Relaxed structures from a DFT study of interstitial Si at the Lomer edge dislocation in Si (Fd-3m)

They can include metastable forms and reference structures, such as a clean host or a free molecule. Learned potentials proposed many of the starting structures, and made any amorphous part.

The defect in the dipole's cell (Si561, charge -1, net moment 1 μB), relaxed in r2SCAN:
561
Lattice="19.118 -19.3038 -1.9265 19.1181 19.3038 1.9234 0 0 15.3992" pbc="T T T"
Si 33.195 -4.827 -0.06
Si 19.263 -17.182 -0.004
Si 17.432 -15.803 -0.005
Si 21.26 -15.822 -0.004
Si 15.896 -11.673 -0.004
Si 19.637 -11.72 -0.004
Si 23.472 -11.722 -0.005
Si 12.128 -11.556 -0.003
Si 25.445 -10.369 -0.007
Si 10.194 -10.294 -0.002
Si 14.049 -10.29 -0.003
Si 17.783 -10.31 -0.004
Si 21.554 -10.332 -0.005
Si 8.26 -6.47 -0.002
Si 12.103 -6.47 -0.003
Si 15.813 -6.307 -0.004
Si 19.511 -6.191 -0.006
Si 23.364 -6.174 -0.011
Si 27.28 -6.09 -0.031
Si 31.173 -6.116 -0.05
Si 10.182 -5.237 -0.003
Si 6.477 -5.019 -0.002
Si 13.886 -5.021 -0.003
Si 17.561 -4.811 -0.004
Si 21.37 -4.805 -0.005
Si 25.243 -4.753 -0.011
Si 29.2 -4.648 -0.029
Si 9.004 -1.243 -0.003
Si 11.384 -1.244 -0.002
Si 5.425 -0.754 -0.003
Si 14.971 -0.76 -0.004
Si 1.568 -0.68 -0.008
Si 18.842 -0.704 -0.004
Si 22.713 -0.665 -0.004
Si 26.654 -0.554 0.001
Si 32.086 -0.677 0.165
Si 17.609 -14.454 1.924
Si 21.421 -14.462 1.926
Si 19.551 -13.079 1.923
Si 23.412 -13.116 1.923
Si 15.837 -12.982 1.924
Si 10.187 -9.011 1.922
Si 14.043 -9.006 1.922
Si 17.776 -8.976 1.922
Si 21.543 -8.946 1.921
Si 25.431 -8.943 1.922
Si 29.284 -8.948 1.922
Si 8.255 -7.746 1.922
Si 12.118 -7.745 1.922
Si 15.885 -7.618 1.922
Si 19.617 -7.554 1.921
Si 23.456 -7.566 1.921
Si 27.345 -7.501 1.922
Si 10.185 -3.991 1.922
Si 6.578 -3.716 1.923
Si 13.793 -3.72 1.922
Si 32.706 -3.687 1.917
Si 17.362 -3.456 1.921
Si 21.159 -3.439 1.921
Si 25.028 -3.371 1.921
Si 28.912 -3.293 1.928
Si 8.501 -2.474 1.922
Si 11.874 -2.478 1.923
Si 4.991 -2.084 1.923
Si 15.384 -2.094 1.922
Si 30.937 -2.105 1.908
Si 19.165 -2.05 1.922
Si 22.983 -2.027 1.922
Si 26.875 -1.943 1.922
Si 33.6 -1.583 1.916
Si 35.921 -1.591 1.925
Si 7.951 1.901 1.923
Si 12.451 1.897 1.922
Si 3.961 2.039 1.923
Si 16.453 2.025 1.922
Si 20.314 2.057 1.922
Si 24.116 2.097 1.922
Si 34.588 2.135 1.913
Si 27.665 2.443 1.921
Si 31.05 2.468 1.918
Si 10.2 3.112 1.922
Si 14.347 3.344 1.923
Si 6.06 3.352 1.922
Si 18.295 3.439 1.922
Si 22.128 3.46 1.922
Si 25.738 3.697 1.922
Si 32.963 3.73 1.919
Si 29.345 3.969 1.921
Si 8.251 7.476 1.921
Si 12.125 7.479 1.921
Si 16.034 7.572 1.923
Si 19.877 7.567 1.923
Si 23.617 7.619 1.922
Si 27.389 7.734 1.921
Si 10.18 8.913 1.919
Si 14.048 8.931 1.921
Si 17.95 8.962 1.923
Si 21.725 8.986 1.923
Si 25.463 9.002 1.922
Si 23.663 13 1.923
Si 19.937 13.138 1.932
Si 16.055 13.153 1.939
Si 18.061 14.535 1.932
Si 21.909 14.5 1.927
Si 18.971 -18.459 1.98
Si 32.087 -0.679 3.678
Si 15.896 -11.669 3.848
Si 19.636 -11.718 3.849
Si 12.125 -11.556 3.846
Si 10.193 -10.293 3.846
Si 14.047 -10.289 3.847
Si 17.783 -10.308 3.848
Si 21.554 -10.33 3.848
Si 8.259 -6.47 3.847
Si 12.102 -6.47 3.847
Si 15.812 -6.306 3.848
Si 19.51 -6.19 3.848
Si 10.181 -5.237 3.847
Si 6.476 -5.019 3.846
Si 13.885 -5.02 3.847
Si 17.561 -4.81 3.847
Si 21.37 -4.803 3.848
Si 9.004 -1.242 3.848
Si 11.384 -1.243 3.848
Si 5.426 -0.754 3.85
Si 14.971 -0.76 3.848
Si 18.842 -0.704 3.848
Si 22.714 -0.665 3.848
Si 26.654 -0.555 3.844
Si 12.84 0.547 3.848
Si 7.557 0.552 3.849
Si 3.629 0.686 3.849
Si 16.781 0.672 3.848
Si 20.655 0.713 3.848
Si 24.531 0.761 3.848
Si 28.195 1.179 3.819
Si 30.615 1.157 3.803
Si 10.197 4.572 3.848
Si 6.177 4.747 3.849
Si 14.22 4.741 3.848
Si 18.115 4.81 3.847
Si 21.934 4.817 3.847
Si 25.626 5.007 3.842
Si 33.032 5.029 3.846
Si 29.333 5.22 3.843
Si 8.233 6.034 3.849
Si 12.156 6.034 3.848
Si 16.111 6.169 3.848
Si 19.98 6.198 3.847
Si 23.695 6.301 3.845
Si 27.409 6.456 3.847
Si 31.243 6.471 3.844
Si 21.713 10.327 3.846
Si 25.452 10.29 3.846
Si 14.035 10.363 3.848
Si 17.941 10.355 3.847
Si 16.012 11.732 3.847
Si 23.607 11.682 3.846
Si 12.092 11.795 3.848
Si 19.863 11.753 3.847
Si 18.274 15.926 3.847
Si 22.117 15.866 3.847
Si 20.314 17.283 3.846
Si 19.28 -17.16 3.898
Si 17.454 -15.773 3.876
Si 21.272 -15.808 3.869
Si 23.472 -11.721 3.85
Si 25.445 -10.368 3.851
Si 23.364 -6.172 3.852
Si 27.279 -6.091 3.876
Si 31.173 -6.116 3.893
Si 25.243 -4.752 3.853
Si 33.195 -4.824 3.897
Si 29.198 -4.651 3.877
Si 1.569 -0.678 3.854
Si 36.069 -0.446 3.945
Si 34.172 0.881 3.904
Si 33.459 -3.334 5.745
Si 29.303 -3.121 5.748
Si 35.591 -1.97 5.737
Si 31.583 -1.889 5.7
Si 27.667 2.433 5.739
Si 31.066 2.42 5.738
Si 29.366 3.94 5.746
Si 18.867 -18.565 5.772
Si 21.425 -14.455 5.79
Si 17.613 -14.435 5.792
Si 19.557 -13.068 5.784
Si 23.416 -13.111 5.782
Si 15.832 -12.976 5.776
Si 10.185 -9.011 5.771
Si 14.04 -9.005 5.772
Si 17.775 -8.973 5.772
Si 29.274 -8.965 5.794
Si 21.544 -8.942 5.773
Si 25.426 -8.949 5.786
Si 8.254 -7.746 5.771
Si 12.116 -7.744 5.772
Si 15.883 -7.617 5.773
Si 19.617 -7.553 5.773
Si 23.457 -7.567 5.777
Si 27.339 -7.516 5.794
Si 10.189 -3.991 5.772
Si 6.579 -3.719 5.772
Si 13.8 -3.719 5.772
Si 17.381 -3.454 5.772
Si 21.207 -3.431 5.772
Si 25.152 -3.342 5.771
Si 8.502 -2.475 5.772
Si 11.878 -2.477 5.773
Si 4.986 -2.091 5.771
Si 15.396 -2.094 5.772
Si 19.191 -2.049 5.772
Si 23.049 -2.018 5.773
Si 27.052 -1.902 5.767
Si 7.95 1.9 5.775
Si 12.451 1.897 5.773
Si 3.96 2.038 5.777
Si 16.453 2.025 5.773
Si 20.314 2.058 5.772
Si 24.116 2.096 5.771
Si 34.607 2.184 5.808
Si 10.199 3.112 5.774
Si 14.346 3.344 5.773
Si 6.059 3.35 5.775
Si 18.296 3.44 5.773
Si 22.128 3.461 5.772
Si 25.741 3.693 5.759
Si 32.948 3.737 5.779
Si 8.251 7.477 5.775
Si 12.125 7.479 5.774
Si 16.034 7.572 5.773
Si 19.877 7.567 5.771
Si 23.616 7.618 5.769
Si 27.386 7.736 5.77
Si 10.181 8.914 5.778
Si 14.049 8.932 5.774
Si 17.95 8.962 5.771
Si 21.724 8.986 5.769
Si 25.461 9.003 5.771
Si 23.664 12.998 5.77
Si 19.938 13.136 5.762
Si 16.055 13.155 5.754
Si 18.062 14.534 5.761
Si 21.91 14.499 5.767
Si 19.212 -17.228 7.696
Si 17.408 -15.815 7.694
Si 21.23 -15.848 7.695
Si 15.891 -11.663 7.697
Si 19.645 -11.7 7.697
Si 23.478 -11.713 7.702
Si 12.116 -11.553 7.696
Si 25.449 -10.368 7.707
Si 14.04 -10.288 7.697
Si 17.781 -10.304 7.697
Si 21.562 -10.32 7.699
Si 8.267 -6.472 7.697
Si 12.108 -6.469 7.697
Si 15.82 -6.304 7.697
Si 19.525 -6.185 7.697
Si 23.393 -6.16 7.697
Si 27.346 -6.036 7.696
Si 31.268 -6.035 7.691
Si 10.187 -5.236 7.697
Si 6.485 -5.021 7.697
Si 13.891 -5.02 7.697
Si 17.571 -4.81 7.697
Si 21.39 -4.8 7.697
Si 25.285 -4.737 7.697
Si 33.338 -4.729 7.684
Si 29.31 -4.567 7.689
Si 9.001 -1.243 7.697
Si 11.382 -1.243 7.697
Si 5.412 -0.76 7.698
Si 14.975 -0.761 7.697
Si 1.544 -0.697 7.697
Si 18.849 -0.705 7.697
Si 22.726 -0.665 7.697
Si 35.914 -0.647 7.688
Si 26.676 -0.549 7.695
Si 31.99 -0.546 7.66
Si 7.548 0.548 7.697
Si 12.841 0.546 7.697
Si 3.609 0.678 7.697
Si 16.785 0.671 7.697
Si 20.661 0.713 7.697
Si 24.539 0.763 7.697
Si 34.121 0.8 7.687
Si 28.147 1.232 7.69
Si 30.532 1.238 7.689
Si 10.197 4.572 7.7
Si 6.177 4.747 7.701
Si 14.221 4.742 7.698
Si 18.116 4.811 7.697
Si 21.935 4.817 7.697
Si 25.628 5.002 7.686
Si 33.022 5.038 7.699
Si 29.336 5.201 7.676
Si 8.235 6.034 7.702
Si 12.157 6.034 7.7
Si 16.112 6.17 7.698
Si 19.981 6.199 7.696
Si 23.698 6.298 7.691
Si 27.415 6.446 7.686
Si 31.232 6.475 7.696
Si 21.713 10.328 7.692
Si 25.454 10.286 7.697
Si 14.039 10.367 7.7
Si 17.94 10.361 7.691
Si 16.015 11.748 7.688
Si 23.609 11.68 7.695
Si 12.076 11.769 7.729
Si 19.864 11.757 7.688
Si 18.287 15.891 7.692
Si 22.114 15.853 7.695
Si 20.312 17.269 7.692
Si 18.867 -18.565 9.621
Si 21.42 -14.461 9.603
Si 17.612 -14.435 9.597
Si 19.555 -13.07 9.607
Si 23.41 -13.121 9.612
Si 15.831 -12.977 9.617
Si 10.188 -9.011 9.623
Si 14.043 -9.004 9.622
Si 17.78 -8.971 9.622
Si 21.554 -8.937 9.623
Si 25.45 -8.926 9.623
Si 29.309 -8.926 9.621
Si 8.257 -7.747 9.623
Si 12.119 -7.744 9.622
Si 15.887 -7.616 9.622
Si 19.624 -7.551 9.621
Si 23.471 -7.558 9.622
Si 27.375 -7.477 9.623
Si 10.19 -3.991 9.622
Si 6.579 -3.72 9.622
Si 13.801 -3.718 9.622
Si 17.385 -3.454 9.621
Si 21.214 -3.43 9.622
Si 25.165 -3.339 9.621
Si 33.469 -3.339 9.62
Si 29.324 -3.109 9.623
Si 8.501 -2.476 9.622
Si 11.879 -2.476 9.622
Si 4.985 -2.094 9.623
Si 15.398 -2.095 9.621
Si 19.196 -2.049 9.622
Si 23.058 -2.018 9.622
Si 35.573 -1.999 9.621
Si 27.065 -1.897 9.622
Si 31.59 -1.88 9.621
Si 7.942 1.897 9.622
Si 12.451 1.896 9.622
Si 3.944 2.029 9.622
Si 16.454 2.024 9.622
Si 20.314 2.057 9.622
Si 24.115 2.096 9.622
Si 34.542 2.118 9.618
Si 27.644 2.463 9.621
Si 31.025 2.468 9.62
Si 10.197 3.109 9.622
Si 6.047 3.344 9.621
Si 14.347 3.343 9.622
Si 18.296 3.44 9.622
Si 22.126 3.461 9.622
Si 25.721 3.711 9.621
Si 32.936 3.732 9.619
Si 29.332 3.98 9.62
Si 8.25 7.472 9.633
Si 12.13 7.48 9.626
Si 16.037 7.573 9.623
Si 19.878 7.569 9.619
Si 23.62 7.613 9.619
Si 27.395 7.718 9.62
Si 10.18 8.907 9.638
Si 14.055 8.935 9.625
Si 17.952 8.966 9.619
Si 21.728 8.984 9.618
Si 25.47 8.992 9.62
Si 29.306 9.013 9.62
Si 23.676 12.994 9.62
Si 16.105 13.144 9.618
Si 19.967 13.119 9.619
Si 18.105 14.512 9.616
Si 21.925 14.493 9.619
Si 19.278 -17.163 11.497
Si 17.456 -15.771 11.512
Si 21.27 -15.812 11.524
Si 15.895 -11.67 11.544
Si 19.635 -11.72 11.541
Si 23.469 -11.726 11.537
Si 12.125 -11.557 11.547
Si 25.442 -10.375 11.535
Si 10.192 -10.293 11.548
Si 14.046 -10.29 11.545
Si 17.782 -10.309 11.543
Si 21.553 -10.333 11.541
Si 8.266 -6.471 11.548
Si 12.108 -6.47 11.547
Si 15.819 -6.305 11.546
Si 19.525 -6.186 11.546
Si 23.393 -6.159 11.546
Si 27.347 -6.035 11.549
Si 10.187 -5.237 11.547
Si 6.485 -5.021 11.548
Si 13.891 -5.02 11.546
Si 17.571 -4.81 11.546
Si 21.39 -4.801 11.546
Si 25.285 -4.737 11.547
Si 9.001 -1.243 11.546
Si 11.382 -1.243 11.547
Si 5.412 -0.76 11.547
Si 14.975 -0.761 11.546
Si 1.544 -0.696 11.547
Si 18.849 -0.705 11.546
Si 22.726 -0.664 11.546
Si 26.676 -0.549 11.549
Si 7.547 0.548 11.547
Si 12.841 0.546 11.547
Si 3.609 0.678 11.548
Si 16.785 0.671 11.546
Si 20.661 0.713 11.546
Si 24.54 0.763 11.547
Si 34.122 0.802 11.55
Si 10.198 4.569 11.547
Si 6.172 4.739 11.545
Si 14.223 4.74 11.547
Si 18.117 4.811 11.547
Si 21.933 4.819 11.547
Si 33.021 5.038 11.541
Si 8.228 6.021 11.546
Si 12.159 6.031 11.547
Si 16.114 6.169 11.547
Si 19.979 6.202 11.547
Si 31.231 6.475 11.544
Si 21.722 10.321 11.545
Si 25.458 10.284 11.543
Si 14.055 10.375 11.547
Si 17.952 10.354 11.547
Si 16.035 11.742 11.547
Si 19.877 11.749 11.546
Si 23.615 11.677 11.544
Si 12.128 11.829 11.548
Si 22.114 15.849 11.546
Si 18.288 15.88 11.546
Si 20.308 17.261 11.546
Si 31.268 -6.035 11.552
Si 33.338 -4.728 11.557
Si 29.311 -4.566 11.557
Si 35.914 -0.647 11.553
Si 31.993 -0.544 11.58
Si 28.148 1.232 11.551
Si 30.533 1.238 11.552
Si 25.626 5.004 11.555
Si 29.335 5.202 11.565
Si 23.696 6.301 11.55
Si 27.414 6.447 11.555
Si 18.968 -18.464 13.415
Si 29.273 -8.966 13.448
Si 27.338 -7.517 13.449
Si 34.612 2.186 13.426
Si 17.609 -14.454 13.465
Si 21.421 -14.463 13.465
Si 19.551 -13.079 13.468
Si 23.412 -13.117 13.467
Si 15.837 -12.982 13.468
Si 10.188 -9.012 13.472
Si 14.043 -9.007 13.471
Si 17.775 -8.977 13.469
Si 25.424 -8.952 13.456
Si 21.541 -8.949 13.466
Si 8.255 -7.746 13.473
Si 12.118 -7.745 13.472
Si 15.885 -7.618 13.47
Si 19.616 -7.556 13.469
Si 23.454 -7.571 13.464
Si 10.189 -3.991 13.472
Si 6.578 -3.718 13.472
Si 13.8 -3.719 13.471
Si 17.381 -3.454 13.471
Si 21.207 -3.431 13.471
Si 25.152 -3.342 13.472
Si 33.459 -3.333 13.495
Si 29.305 -3.118 13.498
Si 8.501 -2.475 13.472
Si 11.878 -2.477 13.472
Si 4.986 -2.091 13.474
Si 15.396 -2.094 13.471
Si 19.191 -2.049 13.471
Si 23.049 -2.018 13.471
Si 35.591 -1.97 13.505
Si 27.052 -1.902 13.476
Si 31.584 -1.884 13.542
Si 7.95 1.899 13.47
Si 12.452 1.896 13.471
Si 3.959 2.035 13.469
Si 16.454 2.025 13.471
Si 20.314 2.058 13.471
Si 24.116 2.097 13.472
Si 27.667 2.435 13.501
Si 31.067 2.42 13.502
Si 10.2 3.109 13.471
Si 6.057 3.346 13.471
Si 14.348 3.343 13.472
Si 18.296 3.44 13.472
Si 22.128 3.462 13.471
Si 25.741 3.694 13.482
Si 32.95 3.736 13.459
Si 29.367 3.941 13.494
Si 8.248 7.471 13.462
Si 12.128 7.48 13.469
Si 16.037 7.573 13.471
Si 19.877 7.57 13.474
Si 23.615 7.62 13.474
Si 27.386 7.736 13.472
Si 10.178 8.906 13.457
Si 14.054 8.934 13.47
Si 17.951 8.966 13.475
Si 21.724 8.988 13.475
Si 25.461 9.003 13.472
Si 23.677 12.993 13.47
Si 16.105 13.144 13.475
Si 19.968 13.119 13.473
Si 18.105 14.512 13.476
Si 21.925 14.492 13.472
Si 36.062 -0.445 15.299
Si 34.161 0.881 15.323
Si 12.84 0.547 15.397
Si 7.556 0.551 15.396
Si 3.628 0.685 15.397
Si 16.781 0.672 15.396
Si 20.655 0.713 15.395
Si 24.531 0.762 15.396
Si 28.194 1.181 15.421
Si 30.612 1.155 15.434
Si 10.197 4.572 15.395
Si 6.178 4.746 15.394
Si 14.221 4.741 15.396
Si 18.115 4.811 15.397
Si 21.934 4.817 15.397
Si 25.626 5.007 15.4
Si 33.032 5.029 15.392
Si 29.333 5.219 15.398
Si 8.234 6.034 15.393
Si 12.157 6.034 15.395
Si 16.112 6.17 15.397
Si 19.98 6.199 15.397
Si 23.695 6.301 15.398
Si 27.409 6.456 15.395
Si 31.243 6.471 15.395
Si 21.712 10.33 15.401
Si 25.452 10.29 15.397
Si 14.039 10.366 15.395
Si 17.94 10.36 15.402
Si 16.015 11.747 15.405
Si 23.608 11.682 15.398
Si 12.075 11.768 15.366
Si 19.863 11.758 15.405
Si 18.286 15.891 15.4
Si 22.114 15.852 15.397
Si 20.312 17.268 15.399
